Relaxed structures: Cc Cu2GeS3(010) on P-43m Cu3VS4(110)

2 cells of Cu2GeS3(010) on 2 of Cu3VS4(110), with [101] along [1-10]; the film is strained by +2.4% and +1.5% in the plane and −1.5% along its normal. The learned potential PET-MAD placed the film on the substrate, for up to three pairs of terminations. DFT then relaxed up to 6 Å on each side of the interface, with the rest of the substrate held and the rest of the film rigid, and the same atoms of each slab alone.

The interface (68 Cu, 16 Ge, 96 S and 12 V atoms), relaxed in r2SCAN+rVV10:
192
Lattice="0 7.5549 0 -10.6843 0 0 0 0 60.48" pbc="T T F"
S -6.729 0.12 7.917
S -1.387 0.12 7.917
Cu -7.782 1.986 8.279
Cu -2.44 1.986 8.279
Cu -5.342 0.023 9.728
Cu 0 0.023 9.728
S -9.258 5.793 9.689
S -3.916 5.793 9.689
V -8.016 7.538 9.723
V -2.674 7.538 9.723
S -9.322 1.861 9.811
S -3.98 1.861 9.811
S -6.744 7.523 11.528
S -1.402 7.523 11.528
Cu -8.056 5.657 11.617
Cu -2.714 5.657 11.617
Cu -7.989 1.869 11.655
Cu -2.647 1.869 11.655
S -6.742 3.78 11.733
S -1.4 3.78 11.733
S -9.287 1.975 13.532
S -3.945 1.975 13.532
V -8.013 3.777 13.532
Cu -5.342 3.777 13.532
V -2.671 3.777 13.532
Cu 0 3.777 13.532
S -9.287 5.58 13.532
S -3.945 5.58 13.532
S -6.739 3.777 15.334
S -1.397 3.777 15.334
Cu -8.013 1.889 15.42
Cu -2.671 1.889 15.42
Cu -8.013 5.666 15.42
Cu -2.671 5.666 15.42
S -6.739 0 15.507
S -1.397 0 15.507
V -8.013 0 17.309
Cu -5.342 0 17.309
V -2.671 0 17.309
Cu 0 0 17.309
S -9.287 1.802 17.309
S -3.945 1.802 17.309
S -9.287 5.753 17.309
S -3.945 5.753 17.309
S -6.739 0 19.111
S -1.397 0 19.111
Cu -8.013 1.889 19.198
Cu -2.671 1.889 19.198
Cu -8.013 5.666 19.198
Cu -2.671 5.666 19.198
S -6.739 3.777 19.285
S -1.397 3.777 19.285
S -9.287 1.975 21.087
S -3.945 1.975 21.087
V -8.013 3.777 21.087
Cu -5.342 3.777 21.087
V -2.671 3.777 21.087
Cu 0 3.777 21.087
S -9.287 5.58 21.087
S -3.945 5.58 21.087
S -6.739 3.777 22.889
S -1.397 3.777 22.889
Cu -8.013 1.889 22.975
Cu -2.671 1.889 22.975
Cu -8.013 5.666 22.975
Cu -2.671 5.666 22.975
S -6.739 0 23.062
S -1.397 0 23.062
S -9.315 1.786 24.831
V -8.014 0.002 24.865
Cu -5.344 0.019 24.866
V -2.671 0.001 24.861
S -3.936 1.81 24.861
S -9.262 5.74 24.894
S -3.957 5.763 24.859
Cu -10.682 7.518 24.857
S -6.744 0.046 26.664
Cu -8.079 1.917 26.715
Cu -2.623 1.902 26.721
Cu -2.682 5.667 26.746
S -1.39 7.544 26.657
S -6.74 3.758 26.808
S -1.368 3.815 26.817
Cu -7.961 5.69 26.792
S -3.82 1.953 28.64
S -9.34 2.057 28.586
Cu -5.328 3.636 28.596
V -7.994 3.732 28.638
V -2.659 3.747 28.601
Cu -10.649 3.932 28.61
S -4.017 5.505 28.596
S -9.127 5.644 28.759
S -6.733 3.564 30.4
S -1.373 4.041 30.423
Cu -3.301 5.134 30.679
Cu -7.916 5.452 30.733
S -9.701 1.404 32.028
S -4.612 1.005 32.07
Ge -6.097 6.773 32.103
Cu -5.555 3.02 32.301
Ge -0.206 3.251 32.323
S -9.616 5.165 32.353
S -4.526 5.076 32.457
Cu -0.009 7.102 32.706
Cu -3.218 1.247 33.831
S -1.793 3.123 33.93
Cu -8.506 1.229 33.976
S -7.14 3.113 34.072
Cu -3.008 5.032 34.133
S -7.155 6.975 34.129
S -1.812 6.968 34.05
Cu -8.323 5.045 34.207
S -4.485 1.285 35.844
Cu -0.523 3.112 35.831
Ge -5.818 3.25 35.827
Ge -0.47 7.072 35.83
S -9.819 1.296 35.881
S -9.888 5.042 35.921
S -4.47 5.041 35.898
Cu -5.766 6.902 35.906
Cu -8.5 1.248 37.724
S -7.195 3.175 37.719
S -1.815 3.16 37.73
Cu -3.158 5.025 37.724
S -7.157 6.938 37.73
S -1.853 6.952 37.719
Ge -3.149 1.385 37.763
Ge -8.491 5.162 37.763
S -4.489 1.268 39.525
Cu -5.78 3.152 39.543
S -9.831 5.045 39.525
Cu -0.437 6.93 39.543
S -9.826 1.27 39.582
Cu -0.441 3.148 39.559
S -4.484 5.048 39.582
Cu -5.783 6.925 39.559
Ge -8.49 1.385 41.346
Ge -3.148 5.162 41.346
Cu -3.153 1.251 41.376
S -7.156 3.162 41.373
S -1.852 3.176 41.389
Cu -8.495 5.029 41.376
S -1.814 6.939 41.373
S -7.194 6.954 41.389
S -9.866 1.286 43.221
S -4.486 1.272 43.233
Cu -5.829 3.137 43.227
S -9.828 5.049 43.233
S -4.524 5.064 43.221
Cu -0.486 6.914 43.227
Ge -0.478 3.273 43.266
Ge -5.82 7.051 43.266
Cu -8.451 1.264 45.046
S -1.818 3.157 45.027
Cu -3.109 5.041 45.046
S -7.16 6.934 45.027
Cu -3.112 1.259 45.062
S -7.155 3.159 45.085
Cu -8.454 5.037 45.062
S -1.812 6.936 45.085
Ge -5.819 3.273 46.849
Ge -0.477 7.051 46.849
S -9.827 1.273 46.876
S -4.523 1.288 46.892
Cu -0.482 3.14 46.879
S -9.865 5.065 46.892
S -4.485 5.051 46.876
Cu -5.824 6.917 46.879
Cu -8.494 1.242 48.744
S -7.194 3.185 48.725
S -1.806 3.151 48.731
Cu -3.152 5.02 48.744
S -7.148 6.928 48.731
S -1.851 6.962 48.725
Ge -3.165 1.389 48.771
Ge -8.508 5.166 48.771
S -4.502 1.27 50.527
S -9.844 5.047 50.527
S -9.838 1.3 50.625
Cu -5.807 3.182 50.584
Cu -0.514 3.161 50.634
S -4.496 5.077 50.625
Cu -5.856 6.938 50.634
Cu -0.465 6.96 50.584
Ge -8.085 1.276 51.938
Cu -2.686 1.297 51.86
Cu -8.029 5.074 51.86
Ge -2.743 5.054 51.938
S -7.1 3.124 52.507
S -1.758 6.902 52.507
S -1.779 3.222 52.58
S -7.121 7 52.58

The strained slab of Cc Cu2GeS3(010) alone (32 Cu, 16 Ge and 48 S atoms), relaxed in r2SCAN+rVV10:
96
Lattice="0 7.5549 0 -10.6843 0 0 0 0 33.6" pbc="T T F"
S -9.768 1.284 6.538
S -4.426 5.06 6.538
S -4.405 1.214 6.601
S -9.748 4.993 6.601
Cu -5.338 3.145 7.218
Ge -0.037 3.131 7.199
Cu -10.68 6.925 7.218
Ge -5.379 6.906 7.199
Cu -3.097 1.242 8.495
Cu -8.493 1.252 8.454
S -1.816 3.154 8.488
Cu -8.438 5.018 8.494
Cu -3.15 5.031 8.454
S -7.158 6.931 8.488
S -7.141 3.122 8.576
S -1.8 6.9 8.576
Cu -0.458 3.093 10.348
Ge -5.808 3.246 10.34
Cu -5.801 6.87 10.348
Ge -0.466 7.024 10.339
S -9.794 1.232 10.367
S -4.503 1.26 10.375
S -9.844 5.037 10.375
S -4.452 5.01 10.367
Cu -8.476 1.205 12.219
S -7.171 3.132 12.213
S -1.791 3.117 12.225
Cu -3.134 4.982 12.219
S -7.134 6.895 12.225
S -1.829 6.91 12.213
Ge -3.126 1.342 12.258
Ge -8.468 5.119 12.258
S -4.466 1.225 14.019
Cu -5.756 3.109 14.038
S -9.808 5.002 14.019
Cu -0.414 6.887 14.038
S -9.803 1.227 14.077
Cu -0.418 3.105 14.054
S -4.46 5.005 14.077
Cu -5.76 6.882 14.054
Ge -8.467 1.342 15.841
Ge -3.125 5.119 15.841
Cu -3.13 1.208 15.871
S -7.133 3.119 15.868
S -1.829 3.134 15.884
Cu -8.472 4.986 15.871
S -7.171 6.911 15.884
S -1.791 6.896 15.868
S -9.842 1.243 17.716
S -4.463 1.229 17.728
Cu -5.805 3.094 17.722
S -9.805 5.006 17.728
S -4.5 5.021 17.716
Cu -0.463 6.871 17.722
Ge -0.455 3.23 17.761
Ge -5.797 7.008 17.761
Cu -8.427 1.22 19.54
S -1.795 3.114 19.522
Cu -3.085 4.998 19.54
S -7.137 6.891 19.522
Cu -3.089 1.216 19.556
S -7.131 3.116 19.58
Cu -8.431 4.994 19.556
S -1.789 6.893 19.58
Ge -5.796 3.23 21.344
Ge -0.453 7.008 21.344
S -9.804 1.23 21.37
S -4.5 1.245 21.386
Cu -0.459 3.097 21.373
S -9.842 5.022 21.386
S -4.462 5.008 21.37
Cu -5.801 6.874 21.373
Cu -8.471 1.199 23.238
S -7.17 3.142 23.22
S -1.783 3.108 23.226
Cu -3.129 4.977 23.238
S -7.125 6.885 23.226
S -1.828 6.919 23.22
Ge -3.142 1.346 23.266
Ge -8.484 5.123 23.266
S -4.478 1.226 25.022
S -9.82 5.004 25.022
S -9.815 1.256 25.119
Cu -5.784 3.139 25.078
Cu -0.491 3.118 25.129
S -4.473 5.034 25.119
Cu -5.833 6.895 25.129
Cu -0.442 6.917 25.078
Ge -8.062 1.233 26.433
Cu -2.663 1.254 26.355
Cu -8.005 5.031 26.355
Ge -2.72 5.011 26.433
S -7.077 3.081 27.002
S -1.735 6.859 27.002
S -1.756 3.179 27.075
S -7.098 6.957 27.075
